Relaxed structures: P4/mmm SrNb4O6(001) on I41/amd ZrSiO4(110)

5 cells of SrNb4O6(001) on 3 of ZrSiO4(110), with [110] along [001]; the film is strained by +1.8% and −4.8% in the plane and +1.0% along its normal. The learned potential PET-MAD placed the film on the substrate, for up to three pairs of terminations. DFT then relaxed up to 6 Å on each side of the interface, with the rest of the substrate held and the rest of the film rigid, and the same atoms of each slab alone.

The interface (40 Nb, 156 O, 24 Si, 10 Sr and 24 Zr atoms), relaxed in r2SCAN+rVV10:
254
Lattice="3.233 5.0422 0 -13.4123 5.0422 0 0 0 50.4" pbc="T T F"
O -1.353 1.093 7.643
O -6.497 3.938 7.629
O -0.949 3.938 7.629
O -9.217 6.136 7.643
O -3.668 6.136 7.643
O -8.813 8.98 7.629
Si -1.158 2.52 8.431
Si -9.021 7.562 8.431
Si -3.473 7.562 8.431
Zr -10.641 5.04 8.674
Zr -5.092 5.04 8.674
Zr 0.456 5.04 8.674
O -2.511 2.237 9.374
O -5.364 2.816 9.388
O 0.185 2.816 9.388
O -10.375 7.279 9.374
O -4.826 7.279 9.374
O -7.679 7.858 9.388
O -9.194 4.628 10.083
O -3.645 4.628 10.083
O 1.903 4.628 10.083
O -12.091 5.46 10.074
O -6.543 5.46 10.074
O -0.994 5.46 10.074
Si -0.001 0.001 10.931
Zr -3.932 2.522 10.903
Zr 1.616 2.522 10.903
Si -7.865 5.043 10.931
Si -2.317 5.043 10.931
Zr -6.248 7.564 10.903
O -0.136 1.362 11.791
O -7.724 3.679 11.786
O -2.176 3.679 11.786
O -8 6.404 11.791
O -2.451 6.404 11.791
O -10.04 8.722 11.786
O -2.912 1.364 12.383
O -4.95 3.677 12.385
O 0.598 3.677 12.385
O -10.776 6.407 12.383
O -5.228 6.407 12.383
O -7.266 8.719 12.385
Zr -6.706 2.521 13.251
Zr -1.158 2.521 13.251
Si -10.638 5.042 13.251
Si -5.09 5.042 13.251
Si 0.459 5.042 13.251
Zr -9.022 7.563 13.251
O -11.942 4.604 14.112
O -6.394 4.604 14.112
O -0.846 4.604 14.112
O -9.334 5.481 14.112
O -3.785 5.481 14.112
O 1.763 5.481 14.112
O -5.236 2.083 14.725
O 0.312 2.083 14.725
O -2.628 2.959 14.725
O -7.552 7.125 14.725
O -10.492 8.002 14.725
O -4.943 8.002 14.725
Zr 0 0 15.586
Si -3.932 2.521 15.586
Si 1.616 2.521 15.586
Zr -7.864 5.042 15.586
Zr -2.316 5.042 15.586
Si -6.247 7.563 15.586
O -9.626 3.889 16.448
O -4.078 3.889 16.448
O 1.471 3.889 16.448
O -11.65 6.195 16.448
O -6.102 6.195 16.448
O -0.553 6.195 16.448
O -1.012 1.153 17.06
O -6.852 3.889 17.06
O -1.304 3.889 17.06
O -8.876 6.195 17.06
O -3.327 6.195 17.06
O -9.168 8.932 17.06
Si -6.706 2.521 17.922
Si -1.158 2.521 17.922
Zr -10.638 5.042 17.922
Zr -5.09 5.042 17.922
Zr 0.459 5.042 17.922
Si -9.022 7.563 17.922
O -2.462 2.083 18.783
O -5.402 2.959 18.783
O 0.147 2.959 18.783
O -10.326 7.125 18.783
O -4.777 7.125 18.783
O -7.717 8.002 18.783
O -9.168 4.604 19.396
O -3.62 4.604 19.396
O 1.929 4.604 19.396
O -12.108 5.481 19.396
O -6.56 5.481 19.396
O -1.011 5.481 19.396
Si 0 0 20.257
Zr -3.932 2.521 20.257
Zr 1.616 2.521 20.257
Si -7.864 5.042 20.257
Si -2.316 5.042 20.257
Zr -6.247 7.563 20.257
O -0.138 1.36 21.129
O -2.165 3.671 21.104
O -8.012 6.423 21.103
O -2.457 6.409 21.124
O -10.039 8.723 21.128
O -7.718 3.691 21.15
O -2.907 1.37 21.694
O -4.924 3.671 21.749
O 0.605 3.682 21.724
O -10.808 6.422 21.731
O -7.283 8.736 21.692
O -5.218 6.405 21.76
Zr -6.674 2.511 22.649
Zr -1.163 2.538 22.587
Si -10.644 5.046 22.561
Si -5.026 5.039 22.61
Si 0.427 5.055 22.563
Zr -9.028 7.565 22.58
O -0.899 4.64 23.393
O -9.307 5.489 23.373
O -11.931 4.605 23.457
O -6.315 4.603 23.516
O -3.711 5.465 23.467
O 1.717 5.482 23.454
O -7.542 7.226 24.027
O 0.291 2.153 24.103
O -2.581 2.879 24.076
O -5.218 2.186 24.187
O -10.452 7.9 24.167
O -4.891 7.906 24.171
Zr 3.211 5.04 24.787
Zr -7.85 5.092 24.772
Zr -2.249 5.052 24.949
Si -6.298 7.681 25.047
Si -3.837 2.474 25.053
Si 1.598 2.512 25.067
O -9.452 4.123 25.731
O 1.642 3.923 25.891
O -0.621 6.089 25.859
O -11.971 6.154 25.921
O -3.646 3.816 25.999
O -6.564 6.368 26.019
Sr 0.592 4.596 28.049
O -1.33 1.721 28.176
Sr -11.651 5.313 28.223
O -5.861 4.434 28.344
O -1.963 5.5 28.281
Sr -7.763 6.367 28.325
O -10.085 7.285 28.276
Sr -3.363 3.299 28.406
Sr -4.038 7.347 28.434
O -6.526 8.564 28.386
O 1.002 2.205 29.916
O 2.701 4.674 29.881
Nb -0.924 1.678 30.048
Nb -10.388 7.751 30.096
O -5.376 2.583 30.249
Nb -5.696 4.677 30.233
Nb -1.725 5.66 30.204
O 0.22 6.138 30.185
O -5.996 6.66 30.223
O -1.354 3.63 30.263
Nb -9.663 3.716 30.277
O -7.733 4.215 30.296
O -3.746 5.107 30.275
O -8.431 8.164 30.344
O -10.132 5.628 30.402
O -0.954 1.495 32.043
O -10.562 7.744 32.081
Sr 0.644 4.182 32.249
O -5.757 4.56 32.176
O -1.775 5.592 32.155
O -6.46 8.521 32.201
Sr -3.308 3.146 32.262
Sr -12.053 5.163 32.275
Sr -8.051 6.232 32.262
Sr -4.066 7.196 32.304
O 0.979 2.095 34.094
O -5.354 2.598 34.093
O -1.378 3.607 34.093
O -7.716 4.112 34.094
O 2.598 4.615 34.093
O -3.74 5.121 34.094
O -10.072 5.624 34.093
O 0.236 6.129 34.094
O -6.096 6.632 34.093
O -8.458 8.146 34.094
Nb -1.009 1.59 34.256
Nb -5.727 4.615 34.256
Nb -1.752 5.623 34.256
Nb -10.446 7.64 34.256
Nb -6.47 8.649 34.256
Nb 0.979 2.097 36.229
Nb -5.355 2.597 36.23
Nb -1.379 3.605 36.23
Nb -7.715 4.114 36.229
Nb 2.596 4.614 36.23
Nb -3.74 5.122 36.229
Nb -10.073 5.622 36.23
Nb 0.236 6.131 36.229
Nb -6.098 6.63 36.23
Nb -8.458 8.148 36.229
O -3.369 3.104 36.314
O 0.607 4.113 36.314
O -12.063 5.121 36.314
O -8.087 6.13 36.314
O -4.111 7.138 36.314
Nb -1.008 1.59 38.375
O 0.981 2.093 38.375
O -5.356 2.6 38.376
O -1.381 3.608 38.376
O -7.713 4.11 38.375
Nb -5.727 4.616 38.375
O 2.595 4.617 38.376
O -3.738 5.118 38.375
O -10.075 5.625 38.376
Nb -1.751 5.624 38.375
O 0.238 6.127 38.375
O -6.099 6.633 38.376
Nb -10.445 7.641 38.375
O -8.456 8.143 38.375
Nb -6.47 8.649 38.375
O -3.369 3.103 40.394
O 0.607 4.111 40.394
O -12.063 5.119 40.394
O -8.087 6.128 40.394
O -4.111 7.136 40.394
Nb 0.978 2.095 40.586
Nb -5.354 2.59 40.585
Nb -1.379 3.599 40.585
Nb -7.716 4.112 40.586
Nb 2.597 4.607 40.585
Nb -3.74 5.12 40.586
Nb -10.073 5.615 40.585
Nb 0.235 6.129 40.586
Nb -6.097 6.624 40.585
Nb -8.459 8.146 40.586
Nb -1.008 1.597 42.512
Nb -5.727 4.622 42.512
Nb -1.751 5.63 42.512
Nb -10.445 7.647 42.512
Nb -6.469 8.656 42.512
O 0.977 2.095 42.635
O -5.358 2.602 42.639
O -1.382 3.611 42.639
O -7.717 4.112 42.635
O 2.593 4.619 42.639
O -3.741 5.121 42.635
O -10.076 5.627 42.639
O 0.235 6.129 42.635
O -6.101 6.636 42.639
O -8.46 8.146 42.635

The strained slab of P4/mmm SrNb4O6(001) alone (40 Nb, 60 O and 10 Sr atoms), relaxed in r2SCAN+rVV10:
110
Lattice="3.233 5.0422 0 -13.4123 5.0422 0 0 0 28" pbc="T T F"
O -0.827 1.998 6.844
O -9.441 3.961 6.846
O -5.971 4.666 6.809
O -1.625 5.439 6.81
O -10.538 7.501 6.827
Sr -3.117 3.328 7.064
Sr 0.585 4.113 7.064
Sr -11.895 5.396 7.083
Sr -8.101 6.125 7.066
Sr -4.032 7.474 7.064
O -5.197 2.745 8.619
O 2.688 4.754 8.581
O -3.695 5.338 8.62
O -8.392 8.301 8.595
O -2.908 1.173 8.689
Nb -5.641 4.769 8.726
Nb -1.671 5.781 8.727
O -6.078 6.764 8.685
Nb -0.941 1.706 8.781
Nb -9.647 3.731 8.784
Nb -10.364 7.793 8.752
O 1.044 2.241 8.893
O -1.371 3.718 8.947
O -7.641 4.181 8.943
O -9.989 5.758 8.904
O -0.981 1.591 10.721
O -5.586 4.747 10.686
O -1.713 5.825 10.687
O -10.308 7.885 10.7
O -6.498 8.686 10.723
Sr -3.297 3.226 10.924
Sr 0.667 4.244 10.909
Sr -12.005 5.232 10.934
Sr -8.011 6.254 10.908
Sr -4.048 7.27 10.926
O -2.934 1.21 12.673
O 1.042 2.218 12.673
O -5.291 2.721 12.673
O -1.315 3.729 12.673
O -7.652 4.235 12.673
O 2.661 4.738 12.673
O -3.677 5.243 12.673
O -10.009 5.746 12.673
O -6.033 6.755 12.673
O -8.395 8.269 12.673
Nb -0.946 1.712 12.835
Nb -9.64 3.729 12.835
Nb -5.664 4.738 12.835
Nb -1.688 5.746 12.835
Nb -10.382 7.763 12.835
Nb -2.934 1.211 14.808
Nb 1.042 2.22 14.808
Nb -5.292 2.719 14.81
Nb -1.316 3.728 14.81
Nb -7.652 4.237 14.808
Nb 2.659 4.736 14.81
Nb -3.677 5.245 14.808
Nb -10.01 5.745 14.81
Nb -6.035 6.753 14.81
Nb -8.395 8.27 14.808
O -3.306 3.227 14.893
O 0.67 4.235 14.893
O -12 5.244 14.893
O -8.024 6.252 14.893
O -4.048 7.261 14.893
O -2.932 1.207 16.954
Nb -0.945 1.713 16.954
O 1.044 2.216 16.954
O -5.293 2.722 16.955
Nb -9.639 3.73 16.954
O -1.318 3.731 16.955
O -7.65 4.232 16.954
Nb -5.664 4.738 16.954
O 2.658 4.739 16.955
O -3.675 5.241 16.954
O -10.012 5.748 16.955
Nb -1.688 5.747 16.954
O -6.036 6.756 16.955
Nb -10.382 7.764 16.954
O -8.393 8.266 16.954
O -3.306 3.225 18.973
O 0.67 4.234 18.973
O -12 5.242 18.973
O -8.024 6.251 18.973
O -4.048 7.259 18.973
Nb -2.934 1.209 19.165
Nb 1.041 2.218 19.165
Nb -5.291 2.713 19.165
Nb -1.316 3.721 19.165
Nb -7.653 4.235 19.165
Nb 2.66 4.73 19.165
Nb -3.677 5.243 19.165
Nb -10.009 5.738 19.165
Nb -6.034 6.747 19.165
Nb -8.395 8.268 19.165
Nb -0.945 1.72 21.091
Nb -9.639 3.736 21.091
Nb -5.663 4.745 21.091
Nb -1.688 5.753 21.091
Nb -10.382 7.77 21.091
O -2.935 1.21 21.214
O 1.04 2.218 21.214
O -5.295 2.725 21.218
O -1.319 3.733 21.218
O -7.654 4.235 21.214
O 2.657 4.742 21.218
O -3.678 5.243 21.214
O -10.013 5.75 21.218
O -6.037 6.758 21.218
O -8.396 8.269 21.214

The interface (40 Nb, 156 O, 24 Si, 10 Sr and 24 Zr atoms), relaxed in r2SCAN+rVV10:
254
Lattice="3.233 5.0422 0 -13.4123 5.0422 0 0 0 48" pbc="T T F"
O -1.353 1.093 6.583
O -6.497 3.938 6.569
O -0.949 3.938 6.569
O -9.217 6.136 6.583
O -3.668 6.136 6.583
O -8.813 8.98 6.569
Si -1.158 2.52 7.371
Si -9.021 7.562 7.371
Si -3.473 7.562 7.371
Zr -10.641 5.04 7.614
Zr -5.092 5.04 7.614
Zr 0.456 5.04 7.614
O -2.511 2.237 8.314
O -5.364 2.816 8.328
O 0.185 2.816 8.328
O -10.375 7.279 8.314
O -4.826 7.279 8.314
O -7.679 7.858 8.328
O -9.194 4.628 9.023
O -3.645 4.628 9.023
O 1.903 4.628 9.023
O -12.091 5.46 9.014
O -6.543 5.46 9.014
O -0.994 5.46 9.014
Zr -3.932 2.522 9.843
Zr 1.616 2.522 9.843
Zr -6.248 7.564 9.843
Si -0.001 0.001 9.871
Si -7.865 5.043 9.871
Si -2.317 5.043 9.871
O -0.136 1.362 10.731
O -7.724 3.679 10.726
O -2.176 3.679 10.726
O -8 6.404 10.731
O -2.451 6.404 10.731
O -10.04 8.722 10.726
O -2.912 1.364 11.323
O -4.95 3.677 11.326
O 0.598 3.677 11.326
O -10.776 6.407 11.323
O -5.228 6.407 11.323
O -7.266 8.719 11.326
Zr -6.706 2.521 12.191
Zr -1.158 2.521 12.191
Si -10.638 5.042 12.191
Si -5.09 5.042 12.191
Si 0.459 5.042 12.191
Zr -9.022 7.563 12.191
O -11.942 4.604 13.053
O -6.394 4.604 13.053
O -0.846 4.604 13.053
O -9.334 5.481 13.053
O -3.785 5.481 13.053
O 1.763 5.481 13.053
O -5.236 2.083 13.665
O 0.312 2.083 13.665
O -2.628 2.959 13.665
O -7.552 7.125 13.665
O -10.492 8.002 13.665
O -4.943 8.002 13.665
Zr 0 0 14.527
Si -3.932 2.521 14.527
Si 1.616 2.521 14.527
Zr -7.864 5.042 14.527
Zr -2.316 5.042 14.527
Si -6.247 7.563 14.527
O -9.626 3.889 15.388
O -4.078 3.889 15.388
O 1.471 3.889 15.388
O -11.65 6.195 15.388
O -6.102 6.195 15.388
O -0.553 6.195 15.388
O -1.012 1.153 16.001
O -6.852 3.889 16.001
O -1.304 3.889 16.001
O -8.876 6.195 16.001
O -3.327 6.195 16.001
O -9.168 8.932 16.001
Si -6.706 2.521 16.862
Si -1.158 2.521 16.862
Zr -10.638 5.042 16.862
Zr -5.09 5.042 16.862
Zr 0.459 5.042 16.862
Si -9.022 7.563 16.862
O -2.462 2.083 17.723
O -5.402 2.959 17.723
O 0.147 2.959 17.723
O -10.326 7.125 17.723
O -4.777 7.125 17.723
O -7.717 8.002 17.723
O -9.168 4.604 18.336
O -3.62 4.604 18.336
O 1.929 4.604 18.336
O -12.108 5.481 18.336
O -6.56 5.481 18.336
O -1.011 5.481 18.336
Si 0 0 19.197
Zr -3.932 2.521 19.197
Zr 1.616 2.521 19.197
Si -7.864 5.042 19.197
Si -2.316 5.042 19.197
Zr -6.247 7.563 19.197
O -2.468 6.417 20.046
O -10.027 8.709 20.046
O -0.139 1.361 20.078
O -7.729 3.679 20.062
O -2.177 3.681 20.077
O -7.999 6.405 20.062
O -4.98 3.697 20.634
O -10.749 6.387 20.635
O -2.922 1.363 20.701
O 0.606 3.679 20.701
O -5.267 6.425 20.685
O -7.229 8.701 20.685
Si -10.61 5.04 21.514
Si -5.119 5.044 21.514
Zr -9.008 7.566 21.519
Zr -3.488 7.561 21.518
Zr -1.158 2.521 21.58
Si 0.458 5.042 21.571
O -11.949 4.614 22.332
O -3.779 5.469 22.332
O -6.434 4.619 22.378
O -0.861 4.613 22.436
O -9.294 5.465 22.378
O 1.778 5.471 22.436
O -5.267 2.188 22.944
O -10.461 7.896 22.945
O 0.289 2.212 23.111
O -2.605 2.83 23.111
O -7.604 7.201 23.122
O -4.891 7.925 23.122
Zr -7.865 5.042 23.829
Zr -2.4 5.027 23.813
Zr -13.328 5.057 23.813
Si -4.02 2.583 23.95
Si -11.709 7.501 23.95
Si -6.248 7.563 23.999
O -3.969 4.039 24.666
O -11.76 6.045 24.666
O -9.471 3.982 24.753
O -6.259 6.103 24.754
O 1.985 3.805 24.865
O -1.069 6.279 24.865
O -7.868 5.044 26.809
O -0.78 0.522 26.921
O -5.529 3.514 26.93
O -1.543 4.523 26.921
O -3.876 6.072 26.912
O -10.206 6.573 26.93
O -8.627 9.057 26.911
O -3.123 2.059 27.003
Nb -1.161 2.522 27.022
O 0.8 2.986 27.002
Nb -9.89 4.532 26.953
Nb -5.845 5.555 26.954
Nb -1.837 6.552 27
O -6.252 7.564 26.976
Nb -10.665 8.577 27
Nb -7.869 5.043 28.907
Nb -0.788 0.5 28.992
Nb -3.154 2.018 29.028
Nb 0.83 3.025 29.028
Nb -5.508 3.54 28.975
Nb -1.534 4.545 28.992
Nb -3.897 6.051 28.969
Nb -10.227 6.545 28.975
Nb -6.251 7.565 28.976
Nb -8.604 9.078 28.969
O -7.495 3.033 29.122
O -8.24 7.054 29.122
O -3.52 4.041 29.155
O 0.455 5.043 29.167
O -12.215 6.046 29.155
O -7.868 5.043 31.137
O -0.788 0.504 31.166
O -3.153 2.019 31.183
Nb -1.161 2.523 31.185
O 0.83 3.025 31.183
O -5.515 3.533 31.162
Nb -9.846 4.538 31.166
O -1.535 4.542 31.166
Nb -5.889 5.55 31.167
O -3.897 6.055 31.159
O -10.221 6.554 31.162
Nb -1.913 6.56 31.171
O -6.251 7.565 31.168
Nb -10.589 8.569 31.172
O -8.605 9.073 31.159
O -7.497 3.029 33.21
O -3.521 4.037 33.21
O 0.454 5.046 33.21
O -12.215 6.054 33.21
O -8.24 7.063 33.21
Nb -0.789 0.504 33.294
Nb -3.15 2.022 33.295
Nb 0.826 3.03 33.295
Nb -5.507 3.529 33.294
Nb -1.532 4.538 33.294
Nb -7.868 5.047 33.295
Nb -3.892 6.056 33.295
Nb -10.226 6.555 33.294
Nb -6.25 7.563 33.294
Nb -8.611 9.081 33.295
Nb -1.161 2.523 35.269
Nb -9.855 4.54 35.269
Nb -5.88 5.548 35.269
Nb -1.904 6.556 35.269
Nb -10.598 8.573 35.269
O -0.793 0.505 35.43
O -3.149 2.02 35.429
O 0.827 3.029 35.429
O -5.511 3.531 35.43
O -1.535 4.539 35.43
O -7.867 5.045 35.429
O -3.891 6.054 35.429
O -10.229 6.556 35.43
O -6.254 7.564 35.43
O -8.61 9.079 35.429
Sr -7.489 3.037 37.185
Sr -3.513 4.046 37.185
Sr 0.463 5.054 37.185
Sr -12.207 6.062 37.185
Sr -8.231 7.071 37.185
O -1.171 2.513 37.4
O -9.865 4.53 37.4
O -5.889 5.538 37.4
O -1.914 6.547 37.4
O -10.608 8.563 37.4
O -0.787 0.507 39.366
O -3.154 2.024 39.366
Nb -1.16 2.527 39.359
O 0.822 3.032 39.366
O -5.505 3.532 39.366
Nb -9.854 4.544 39.359
O -1.53 4.54 39.366
O -7.872 5.049 39.366
Nb -5.878 5.553 39.359
O -3.896 6.058 39.366
O -10.224 6.557 39.366
Nb -1.903 6.561 39.359
O -6.248 7.566 39.366
Nb -10.597 8.578 39.359
O -8.614 9.083 39.366
Sr -7.476 3.057 41.025
Sr -3.501 4.066 41.025
Sr 0.475 5.074 41.025
Sr -12.195 6.082 41.025
Sr -8.219 7.091 41.025
O -1.184 2.491 41.324
O -9.878 4.508 41.324
O -5.902 5.516 41.324
O -1.927 6.525 41.324
O -10.621 8.541 41.324

The strained slab of P4/mmm SrNb4O6(001) alone (40 Nb, 60 O and 10 Sr atoms), relaxed in r2SCAN+rVV10:
110
Lattice="3.233 5.0422 0 -13.4123 5.0422 0 0 0 28" pbc="T T F"
O -0.79 0.503 6.828
O -3.149 2.017 6.827
O 0.826 3.025 6.827
O -5.507 3.529 6.828
O -1.532 4.537 6.828
O -7.868 5.042 6.827
O -3.892 6.05 6.827
O -10.226 6.554 6.828
O -6.251 7.562 6.828
O -8.61 9.076 6.828
Nb -1.161 2.52 6.924
Nb -9.855 4.537 6.924
Nb -5.879 5.545 6.924
Nb -1.904 6.554 6.924
Nb -10.598 8.571 6.924
Nb -0.79 0.505 8.876
Nb -3.149 2.015 8.875
Nb 0.827 3.024 8.875
Nb -5.508 3.53 8.876
Nb -1.532 4.539 8.876
Nb -7.867 5.041 8.875
Nb -3.891 6.049 8.875
Nb -10.226 6.556 8.876
Nb -6.251 7.565 8.876
Nb -8.61 9.075 8.875
O -7.495 3.024 9.042
O -3.52 4.032 9.042
O 0.456 5.041 9.043
O -12.214 6.049 9.042
O -8.238 7.058 9.042
O -0.79 0.503 11.058
O -3.149 2.017 11.058
Nb -1.161 2.52 11.071
O 0.827 3.025 11.058
O -5.508 3.528 11.058
Nb -9.855 4.537 11.071
O -1.532 4.537 11.058
O -7.867 5.042 11.058
Nb -5.879 5.545 11.072
O -3.892 6.05 11.058
O -10.226 6.554 11.058
Nb -1.904 6.554 11.071
O -6.251 7.562 11.058
Nb -10.598 8.571 11.071
O -8.61 9.076 11.058
O -7.497 3.026 13.105
O -3.521 4.035 13.105
O 0.455 5.043 13.105
O -12.215 6.051 13.105
O -8.239 7.06 13.105
Nb -0.789 0.501 13.188
Nb -3.149 2.019 13.189
Nb 0.826 3.027 13.189
Nb -5.507 3.527 13.188
Nb -1.532 4.535 13.188
Nb -7.868 5.044 13.189
Nb -3.892 6.053 13.189
Nb -10.226 6.552 13.188
Nb -6.25 7.56 13.188
Nb -8.61 9.078 13.189
Nb -1.161 2.52 15.163
Nb -9.855 4.537 15.163
Nb -5.879 5.545 15.163
Nb -1.904 6.554 15.163
Nb -10.598 8.57 15.163
O -0.792 0.503 15.325
O -3.148 2.018 15.324
O 0.827 3.026 15.324
O -5.511 3.528 15.325
O -1.535 4.536 15.325
O -7.867 5.043 15.324
O -3.891 6.051 15.324
O -10.229 6.553 15.325
O -6.253 7.562 15.325
O -8.61 9.077 15.324
Sr -7.488 3.034 17.08
Sr -3.513 4.043 17.08
Sr 0.463 5.051 17.08
Sr -12.207 6.06 17.08
Sr -8.231 7.068 17.08
O -1.171 2.51 17.294
O -9.865 4.527 17.294
O -5.889 5.535 17.294
O -1.913 6.544 17.294
O -10.607 8.561 17.294
O -0.787 0.504 19.26
O -3.153 2.021 19.261
Nb -1.16 2.525 19.253
O 0.822 3.03 19.261
O -5.505 3.529 19.26
Nb -9.854 4.542 19.253
O -1.529 4.538 19.26
O -7.872 5.046 19.261
Nb -5.878 5.55 19.253
O -3.896 6.055 19.261
O -10.223 6.555 19.26
Nb -1.902 6.558 19.253
O -6.248 7.563 19.26
Nb -10.596 8.575 19.253
O -8.614 9.08 19.261
Sr -7.476 3.054 20.92
Sr -3.5 4.063 20.92
Sr 0.475 5.071 20.92
Sr -12.194 6.08 20.92
Sr -8.219 7.088 20.92
O -1.184 2.488 21.219
O -9.877 4.505 21.219
O -5.902 5.513 21.219
O -1.926 6.522 21.219
O -10.62 8.539 21.219
